Relaxed structures from a DFT study of S on As's site at the As core of the Lomer edge dislocation in GaAs (F-43m)

They can include metastable forms and reference structures, such as a clean host or a free molecule. Learned potentials proposed many of the starting structures, and made any amorphous part.

The defect in the dipole's cell (As279Ga280S, net moment 1 μB), relaxed in r2SCAN:
560
Lattice="19.9079 -20.1493 -2.0116 19.9108 20.1493 1.9971 0 0 16.0337" pbc="T T T"
Ga 19.98 -17.999 -0.012
As 22.066 -16.56 -0.01
As 18.107 -16.503 -0.011
Ga 24.437 -12.278 -0.01
Ga 20.445 -12.248 -0.009
Ga 16.548 -12.144 -0.008
Ga 12.63 -11.99 -0.003
As 26.514 -10.875 -0.01
As 18.534 -10.757 -0.007
As 22.456 -10.811 -0.01
As 10.614 -10.685 -0.003
As 14.636 -10.688 -0.005
Ga 8.634 -6.683 -0.003
Ga 12.596 -6.682 -0.005
Ga 16.493 -6.572 -0.007
Ga 20.36 -6.48 -0.01
Ga 24.369 -6.471 -0.013
Ga 28.467 -6.362 -0.007
Ga 32.581 -6.356 -0.007
As 10.614 -5.367 -0.004
As 6.73 -5.231 -0.004
As 14.5 -5.231 -0.006
As 18.348 -5.043 -0.008
As 22.308 -5.031 -0.011
As 26.343 -4.976 -0.014
As 34.693 -4.95 0
As 30.525 -4.827 0.001
Ga 9.4 -1.242 -0.004
Ga 11.833 -1.242 -0.005
Ga 5.562 -0.825 -0.002
Ga 15.671 -0.824 -0.007
Ga 1.555 -0.744 0
Ga 19.68 -0.744 -0.007
Ga 23.714 -0.699 -0.006
Ga 37.341 -0.695 -0.012
Ga 27.802 -0.622 -0.003
Ga 33.251 -0.619 -0.008
As 19.617 -19.397 1.997
Ga 18.307 -15.091 1.997
Ga 22.271 -15.137 1.996
As 20.341 -13.669 1.996
As 24.356 -13.731 1.995
As 16.488 -13.518 1.998
Ga 18.528 -9.364 1.997
Ga 22.453 -9.367 1.995
Ga 26.5 -9.385 1.994
Ga 30.525 -9.389 1.994
Ga 10.615 -9.341 2
Ga 14.624 -9.341 1.998
As 8.607 -8.024 2.001
As 12.622 -8.024 1.999
As 16.574 -7.94 1.998
As 20.467 -7.902 1.996
As 24.459 -7.927 1.994
As 28.51 -7.863 1.994
Ga 10.615 -4.034 2
Ga 6.849 -3.87 2
Ga 14.383 -3.87 1.999
Ga 18.149 -3.63 1.996
Ga 22.112 -3.602 1.993
Ga 26.196 -3.526 1.99
Ga 34.833 -3.485 2.006
Ga 30.509 -3.324 2.01
As 8.792 -2.516 2
As 12.439 -2.517 2
As 5.129 -2.216 2.003
As 16.102 -2.216 1.998
As 20.032 -2.15 1.998
As 24.032 -2.119 1.998
As 37.019 -2.113 1.993
As 28.178 -2.022 2.003
As 32.849 -1.954 2.033
Ga 8.193 1.912 2.001
Ga 13.042 1.912 1.998
Ga 4.073 2.1 2.002
Ga 17.163 2.101 1.995
Ga 21.167 2.15 1.993
Ga 25.1 2.212 1.996
Ga 35.97 2.217 1.98
Ga 28.742 2.643 2.025
Ga 32.3 2.665 2.029
As 10.617 3.114 1.999
As 6.254 3.472 2.001
As 14.981 3.473 1.998
As 19.078 3.59 1.996
As 23.043 3.643 1.995
As 26.744 3.94 1.985
As 34.311 3.929 1.997
As 30.516 4.21 2.036
Ga 8.603 7.728 2.001
Ga 12.632 7.729 2
Ga 16.704 7.873 1.998
Ga 20.695 7.903 1.996
Ga 24.591 8.004 1.994
Ga 28.51 8.157 1.994
As 10.617 9.256 2.001
As 14.627 9.277 1.999
As 18.683 9.343 1.998
As 22.607 9.395 1.995
As 26.504 9.46 1.994
Ga 24.648 13.577 1.994
Ga 16.762 13.696 2.004
Ga 20.779 13.671 1.996
As 18.832 15.123 1.996
As 22.793 15.107 1.995
Ga 19.98 -17.999 4.006
As 22.066 -16.56 4.002
As 18.106 -16.503 4.005
Ga 24.437 -12.278 4
Ga 20.445 -12.248 4.002
Ga 16.548 -12.144 4.004
Ga 12.63 -11.99 4.002
As 26.513 -10.875 3.999
As 18.534 -10.757 4.003
As 22.456 -10.81 4
As 10.614 -10.685 4.004
As 14.636 -10.688 4.003
Ga 8.634 -6.683 4.006
Ga 12.596 -6.681 4.003
Ga 16.493 -6.572 4.003
Ga 20.36 -6.48 4.001
Ga 24.368 -6.47 3.999
Ga 28.461 -6.365 3.998
Ga 32.584 -6.359 3.997
As 10.614 -5.367 4.005
As 6.73 -5.23 4.005
As 14.5 -5.23 4.004
As 18.347 -5.042 4.002
As 22.307 -5.029 4
As 26.342 -4.975 3.998
As 34.699 -4.959 3.996
As 30.522 -4.837 3.997
Ga 9.401 -1.245 4.005
Ga 11.832 -1.245 4.005
Ga 5.574 -0.826 4.007
Ga 15.658 -0.825 4.002
Ga 1.587 -0.746 4.008
Ga 19.649 -0.747 4.001
Ga 23.639 -0.706 4
Ga 37.428 -0.709 3.995
Ga 27.677 -0.631 3.999
Ga 33.415 -0.503 3.996
As 7.763 0.531 4.006
As 13.469 0.531 4.003
As 3.708 0.697 4.008
As 17.527 0.698 4.001
As 21.528 0.75 4.001
As 25.509 0.813 4
As 35.585 0.83 3.995
As 29.066 1.302 3.999
S 32.024 1.374 3.996
Ga 10.617 4.64 4.005
Ga 6.411 4.915 4.006
Ga 14.824 4.915 4.003
Ga 18.872 5.013 4.002
Ga 22.836 5.057 4.001
Ga 26.666 5.297 3.999
Ga 34.386 5.308 3.996
Ga 30.522 5.566 3.997
As 8.586 6.223 4.005
As 12.648 6.223 4.004
As 16.786 6.419 4.003
As 20.801 6.481 4.001
As 24.656 6.629 3.999
As 28.511 6.823 3.998
As 32.535 6.822 3.996
Ga 14.64 10.768 4.004
Ga 18.685 10.788 4.003
Ga 22.611 10.787 4
Ga 26.517 10.806 3.999
As 16.677 12.23 4.004
As 20.673 12.25 4.001
As 24.567 12.209 3.999
As 12.629 12.29 4.005
Ga 19.029 16.55 3.999
Ga 22.993 16.519 4
As 21.11 18.001 4.002
As 19.571 -19.402 6.006
Ga 18.306 -15.091 6.01
Ga 22.27 -15.137 6.007
As 20.339 -13.669 6.007
As 24.355 -13.731 6.005
As 16.482 -13.525 6.006
Ga 18.528 -9.365 6.008
Ga 22.452 -9.366 6.005
Ga 26.5 -9.385 6.003
Ga 30.525 -9.388 6.001
Ga 10.615 -9.342 6.008
Ga 14.623 -9.342 6.007
As 8.607 -8.025 6.01
As 12.622 -8.024 6.008
As 16.573 -7.941 6.008
As 20.466 -7.903 6.006
As 24.459 -7.927 6.004
As 28.51 -7.863 6.002
Ga 10.616 -4.035 6.01
Ga 6.849 -3.871 6.011
Ga 14.383 -3.87 6.009
Ga 18.149 -3.631 6.007
Ga 22.112 -3.601 6.007
Ga 26.196 -3.526 6.007
Ga 34.833 -3.485 5.987
Ga 30.509 -3.323 5.984
As 8.792 -2.516 6.01
As 12.439 -2.517 6.01
As 5.13 -2.216 6.011
As 16.102 -2.216 6.006
As 20.032 -2.15 6.005
As 24.032 -2.119 6.002
As 37.019 -2.112 5.996
As 28.178 -2.022 5.993
As 32.849 -1.954 5.959
Ga 8.193 1.912 6.011
Ga 13.042 1.912 6.008
Ga 4.073 2.1 6.014
Ga 17.163 2.101 6.007
Ga 21.167 2.15 6.008
Ga 25.1 2.212 6.004
Ga 35.97 2.217 6.01
Ga 28.742 2.644 5.974
Ga 32.299 2.665 5.962
As 10.617 3.114 6.01
As 6.253 3.472 6.011
As 14.981 3.472 6.008
As 19.078 3.59 6.007
As 23.044 3.643 6.007
As 26.744 3.94 6.012
As 34.31 3.929 5.995
As 30.516 4.211 5.959
Ga 8.603 7.728 6.01
Ga 12.632 7.728 6.009
Ga 16.704 7.873 6.007
Ga 20.695 7.903 6.006
Ga 24.592 8.005 6.005
Ga 28.51 8.157 6.002
As 10.617 9.255 6.009
As 14.627 9.277 6.008
As 18.683 9.343 6.007
As 22.607 9.395 6.005
As 26.504 9.461 6.004
Ga 24.649 13.578 6.004
Ga 16.767 13.692 6.008
Ga 20.779 13.672 6.006
As 18.833 15.124 6.006
As 22.794 15.108 6.005
Ga 19.961 -18.002 8.011
As 22.053 -16.563 8.009
As 18.082 -16.512 8.01
Ga 24.436 -12.278 8.009
Ga 20.444 -12.248 8.011
Ga 16.544 -12.149 8.012
Ga 12.625 -11.999 8.005
As 26.513 -10.875 8.007
As 18.53 -10.76 8.011
As 22.455 -10.811 8.009
As 10.615 -10.687 8.011
As 14.631 -10.694 8.008
Ga 8.635 -6.684 8.015
Ga 12.595 -6.683 8.013
Ga 16.492 -6.574 8.013
Ga 20.36 -6.48 8.011
Ga 24.369 -6.47 8.01
Ga 28.467 -6.361 8.002
Ga 32.581 -6.355 8
As 10.615 -5.368 8.014
As 6.731 -5.231 8.015
As 14.5 -5.231 8.013
As 18.346 -5.044 8.011
As 22.308 -5.031 8.011
As 26.343 -4.976 8.01
As 34.693 -4.95 7.993
As 30.525 -4.826 7.993
Ga 9.4 -1.241 8.014
Ga 11.833 -1.242 8.013
Ga 5.562 -0.825 8.016
Ga 15.671 -0.824 8.011
Ga 1.555 -0.743 8.016
Ga 19.68 -0.743 8.009
Ga 23.714 -0.698 8.006
Ga 37.341 -0.695 8.002
Ga 27.802 -0.622 8
Ga 33.251 -0.619 8
As 7.756 0.53 8.015
As 13.476 0.53 8.012
As 3.689 0.696 8.017
As 17.544 0.696 8.01
As 21.572 0.746 8.009
As 25.607 0.819 8.005
As 35.447 0.822 8.003
As 29.275 1.337 7.993
As 31.766 1.33 7.967
Ga 10.617 4.641 8.014
Ga 6.41 4.915 8.016
Ga 14.824 4.916 8.012
Ga 18.873 5.013 8.012
Ga 22.838 5.056 8.011
Ga 26.665 5.306 8.012
Ga 34.38 5.299 8.005
Ga 30.532 5.527 7.97
As 8.585 6.223 8.014
As 12.649 6.223 8.013
As 16.786 6.419 8.012
As 20.803 6.481 8.011
As 24.654 6.632 8.012
As 28.528 6.807 7.995
As 32.529 6.813 7.995
Ga 14.64 10.768 8.012
Ga 18.686 10.788 8.012
Ga 22.612 10.787 8.01
Ga 26.517 10.806 8.009
As 16.678 12.23 8.011
As 20.673 12.25 8.01
As 24.567 12.209 8.009
As 12.63 12.29 8.012
Ga 22.994 16.518 8.011
Ga 19.029 16.55 8.014
As 21.11 18.001 8.009
As 19.564 -19.403 10.014
Ga 18.297 -15.097 10.014
Ga 22.265 -15.139 10.013
As 20.333 -13.674 10.013
As 24.352 -13.733 10.012
As 16.475 -13.528 10.015
Ga 18.526 -9.366 10.015
Ga 22.452 -9.366 10.013
Ga 26.502 -9.383 10.01
Ga 30.526 -9.387 10.009
Ga 10.616 -9.346 10.017
Ga 14.619 -9.35 10.016
As 8.609 -8.028 10.018
As 12.621 -8.027 10.017
As 16.57 -7.946 10.016
As 20.465 -7.904 10.014
As 24.46 -7.928 10.014
As 28.512 -7.86 10.008
Ga 10.616 -4.034 10.017
Ga 6.848 -3.869 10.018
Ga 14.385 -3.868 10.017
Ga 18.154 -3.629 10.014
Ga 22.122 -3.596 10.013
Ga 26.212 -3.516 10.011
Ga 34.834 -3.51 10.007
Ga 30.52 -3.348 10.007
As 8.792 -2.515 10.018
As 12.439 -2.516 10.017
As 5.126 -2.217 10.02
As 16.106 -2.216 10.015
As 20.04 -2.149 10.014
As 24.049 -2.116 10.011
As 37 -2.113 10.006
As 28.213 -2.019 10.008
As 32.831 -2.015 10.007
Ga 8.188 1.911 10.019
Ga 13.046 1.912 10.016
Ga 4.063 2.099 10.021
Ga 17.172 2.1 10.014
Ga 21.183 2.147 10.013
Ga 25.121 2.204 10.012
Ga 35.934 2.206 10.009
Ga 28.793 2.669 10.005
Ga 32.258 2.673 9.987
As 10.617 3.113 10.018
As 6.247 3.471 10.019
As 14.987 3.471 10.016
As 19.089 3.587 10.015
As 23.06 3.637 10.014
As 26.769 3.924 10.01
As 34.284 3.923 10.006
As 30.525 4.267 10.002
Ga 8.603 7.728 10.018
Ga 12.632 7.729 10.017
Ga 16.705 7.874 10.016
Ga 20.697 7.903 10.015
Ga 24.593 8.005 10.016
Ga 28.519 8.146 10.002
As 10.617 9.256 10.017
As 14.627 9.277 10.016
As 18.684 9.343 10.016
As 22.608 9.395 10.015
As 26.512 9.453 10.008
Ga 24.65 13.576 10.014
Ga 16.762 13.697 10.011
Ga 20.779 13.672 10.016
As 18.832 15.123 10.017
As 22.794 15.106 10.015
Ga 19.961 -18.002 12.017
As 22.053 -16.563 12.017
As 18.082 -16.512 12.017
Ga 24.437 -12.277 12.015
Ga 20.443 -12.249 12.016
Ga 16.544 -12.15 12.019
Ga 12.625 -12 12.028
As 26.515 -10.874 12.015
As 18.53 -10.761 12.018
As 22.454 -10.812 12.015
As 10.615 -10.687 12.024
As 14.631 -10.695 12.023
Ga 8.635 -6.684 12.022
Ga 12.596 -6.683 12.02
Ga 16.493 -6.572 12.018
Ga 20.363 -6.478 12.017
Ga 24.373 -6.465 12.016
Ga 28.467 -6.366 12.015
Ga 32.582 -6.363 12.014
As 10.615 -5.367 12.021
As 6.731 -5.231 12.022
As 14.501 -5.231 12.02
As 18.348 -5.043 12.017
As 22.312 -5.028 12.017
As 26.35 -4.97 12.015
As 34.696 -4.964 12.013
As 30.524 -4.841 12.014
Ga 9.399 -1.241 12.022
Ga 11.833 -1.241 12.021
Ga 5.559 -0.824 12.024
Ga 15.673 -0.823 12.019
Ga 1.55 -0.743 12.025
Ga 19.684 -0.743 12.018
Ga 23.72 -0.698 12.017
Ga 37.332 -0.696 12.012
Ga 27.812 -0.62 12.015
Ga 33.237 -0.616 12.013
As 7.754 0.53 12.023
As 13.478 0.53 12.02
As 3.685 0.695 12.025
As 17.548 0.695 12.018
As 21.577 0.745 12.017
As 25.615 0.817 12.017
As 35.438 0.819 12.012
As 29.283 1.339 12.016
As 31.771 1.345 12.012
Ga 10.617 4.64 12.022
Ga 6.408 4.915 12.023
Ga 14.826 4.915 12.02
Ga 18.877 5.011 12.019
Ga 22.844 5.053 12.018
Ga 26.679 5.293 12.015
Ga 34.371 5.294 12.013
Ga 30.527 5.562 12.014
As 8.585 6.223 12.022
As 12.65 6.223 12.021
As 16.789 6.419 12.02
As 20.807 6.479 12.019
As 24.665 6.623 12.016
As 28.518 6.822 12.015
As 32.534 6.825 12.013
Ga 14.639 10.77 12.019
Ga 18.684 10.791 12.018
Ga 22.611 10.789 12.018
Ga 26.524 10.797 12.016
As 16.676 12.234 12.017
As 24.573 12.203 12.017
As 12.629 12.293 12.017
As 20.672 12.251 12.019
Ga 22.988 16.521 12.018
Ga 19.019 16.556 12.019
As 21.102 18.001 12.018
As 19.571 -19.402 14.022
Ga 18.306 -15.092 14.017
Ga 22.27 -15.137 14.019
As 20.339 -13.67 14.02
As 24.355 -13.731 14.019
As 16.482 -13.525 14.024
Ga 18.528 -9.365 14.021
Ga 22.453 -9.367 14.019
Ga 26.502 -9.384 14.02
Ga 30.526 -9.387 14.019
Ga 10.615 -9.342 14.026
Ga 14.623 -9.342 14.023
As 8.607 -8.025 14.026
As 12.622 -8.024 14.024
As 16.574 -7.941 14.023
As 20.466 -7.903 14.02
As 24.46 -7.928 14.017
As 28.512 -7.861 14.021
Ga 10.616 -4.034 14.025
Ga 6.848 -3.869 14.026
Ga 14.385 -3.869 14.024
Ga 18.154 -3.629 14.021
Ga 22.122 -3.597 14.021
Ga 26.212 -3.516 14.019
Ga 34.834 -3.51 14.019
Ga 30.52 -3.348 14.021
As 8.792 -2.516 14.025
As 12.439 -2.517 14.025
As 5.126 -2.217 14.028
As 16.106 -2.216 14.023
As 20.04 -2.15 14.022
As 24.049 -2.116 14.022
As 37 -2.113 14.017
As 28.213 -2.019 14.022
As 32.831 -2.015 14.02
Ga 8.188 1.911 14.027
Ga 13.046 1.912 14.024
Ga 4.063 2.099 14.029
Ga 17.172 2.1 14.022
Ga 21.183 2.147 14.021
Ga 25.121 2.204 14.022
Ga 35.934 2.206 14.015
Ga 28.793 2.669 14.028
Ga 32.258 2.673 14.037
As 10.617 3.113 14.025
As 6.247 3.471 14.027
As 14.987 3.471 14.024
As 19.089 3.587 14.023
As 23.06 3.637 14.022
As 26.769 3.924 14.021
As 34.284 3.923 14.02
As 30.525 4.267 14.026
Ga 8.603 7.729 14.026
Ga 12.632 7.73 14.024
Ga 16.704 7.875 14.023
Ga 20.695 7.904 14.021
Ga 24.592 8.005 14.017
Ga 28.519 8.145 14.029
As 10.617 9.258 14.025
As 14.627 9.28 14.024
As 18.683 9.345 14.023
As 22.608 9.394 14.019
As 26.512 9.452 14.024
Ga 24.649 13.577 14.018
Ga 16.766 13.69 14.024
Ga 20.777 13.675 14.023
As 18.828 15.126 14.023
As 22.793 15.107 14.021
As 7.756 0.53 16.031
As 13.476 0.53 16.028
As 3.689 0.695 16.033
As 17.544 0.696 16.026
As 21.572 0.746 16.026
As 25.608 0.819 16.029
As 35.448 0.822 16.021
As 29.275 1.336 16.038
Ga 10.618 4.641 16.029
Ga 6.411 4.915 16.03
Ga 14.824 4.916 16.027
Ga 18.872 5.013 16.025
Ga 22.837 5.056 16.024
Ga 26.665 5.306 16.019
Ga 34.38 5.298 16.021
As 8.586 6.223 16.03
As 12.649 6.224 16.028
As 16.786 6.42 16.027
As 20.802 6.481 16.025
As 24.654 6.632 16.02
As 28.528 6.807 16.035
As 32.529 6.812 16.032
Ga 14.639 10.77 16.03
Ga 18.684 10.79 16.029
Ga 22.611 10.786 16.024
Ga 26.517 10.806 16.023
As 16.676 12.234 16.031
As 20.673 12.249 16.025
As 24.567 12.208 16.023
As 12.629 12.293 16.033
Ga 22.989 16.52 16.025
Ga 19.019 16.556 16.027
As 21.103 18 16.026
As 31.767 1.33 16.058
Ga 30.532 5.526 16.059
